Relaxed structures: Si0.125Ge0.875/Si0.9375Ge0.0625 on Si(001)

Each layer is strained to the substrate's lattice, and an alloy is one quasirandom cell.

A superlattice of the two layers (Ge43Si53), relaxed in r2SCAN:
96
Lattice="7.682 0 0 0 7.682 0 0 0 33.6305" pbc="T T T"
Si 0.025 0.005 0.72
Ge 3.813 0.001 0.705
Ge 0.001 3.838 0.695
Ge 3.84 3.84 0.678
Si 1.899 0.005 2.12
Ge 5.783 0.004 2.12
Ge 1.926 3.837 2.144
Ge 5.756 3.836 2.143
Ge 1.944 1.888 3.575
Ge 5.736 1.914 3.599
Ge 1.918 5.795 3.552
Ge 5.763 5.767 3.577
Ge 0.004 1.917 5.019
Si 3.835 1.913 5.014
Ge 0.005 5.765 5.027
Ge 3.835 5.768 5.018
Ge 3.84 0.029 6.448
Ge 3.836 3.812 6.444
Ge 0 0.006 6.479
Ge 0.004 3.835 6.474
Ge 1.929 0.009 7.917
Ge 5.753 0.009 7.916
Ge 1.925 3.832 7.923
Ge 5.757 3.832 7.922
Ge 1.944 1.916 9.39
Ge 5.739 1.912 9.395
Ge 1.92 5.765 9.361
Ge 5.762 5.769 9.366
Ge 0.004 1.889 10.833
Si 3.838 1.914 10.809
Ge 0.004 5.795 10.834
Ge 3.838 5.766 10.811
Ge 3.813 0.028 12.247
Ge 3.84 3.811 12.224
Si 0.025 0.006 12.276
Ge 0 3.837 12.254
Si 1.903 0.011 13.668
Ge 5.779 0.01 13.667
Ge 1.929 3.833 13.693
Ge 5.753 3.832 13.693
Ge 1.943 1.888 15.13
Ge 1.923 5.796 15.096
Ge 5.758 5.768 15.12
Ge 5.736 1.914 15.154
Ge 0.004 1.915 16.578
Si 3.835 1.908 16.57
Ge 0.005 5.767 16.568
Ge 3.835 5.774 16.569
Si 3.836 3.817 17.937
Si 3.84 0.024 17.96
Si 0.004 3.843 17.964
Si 0 7.681 17.978
Si 1.925 0.003 19.32
Si 5.757 0.003 19.319
Si 1.927 3.838 19.305
Si 5.755 3.838 19.304
Si 1.921 1.927 20.672
Si 5.761 1.924 20.677
Si 1.926 5.755 20.668
Si 5.756 5.759 20.672
Si 0.003 1.926 22.028
Si 3.838 1.926 22.036
Si 0.003 5.756 22.027
Si 3.838 5.756 22.036
Si 0.024 0.003 23.373
Si 3.817 0 23.382
Si 0.001 3.838 23.396
Si 3.841 3.841 23.405
Si 1.916 0.004 24.759
Ge 5.766 0.003 24.761
Si 1.917 3.837 24.76
Si 5.766 3.837 24.762
Si 1.921 1.922 26.13
Si 5.785 5.737 26.13
Si 1.897 5.76 26.11
Si 5.762 1.945 26.151
Si 0.004 1.926 27.498
Si 3.838 1.927 27.503
Si 0.004 5.756 27.497
Ge 3.838 5.755 27.502
Si 0 0.001 28.851
Si 3.842 0.024 28.876
Si 0.003 3.84 28.865
Si 3.838 3.817 28.894
Si 1.915 0.003 30.218
Si 5.768 0.003 30.219
Si 1.912 3.838 30.237
Si 5.771 3.838 30.238
Si 1.908 1.913 31.586
Si 5.775 1.91 31.591
Si 1.914 5.768 31.583
Si 5.769 5.772 31.589
Si 3.838 1.912 32.921
Si 3.838 5.769 32.923
Si 0.004 1.891 32.957
Si 0.004 5.792 32.956
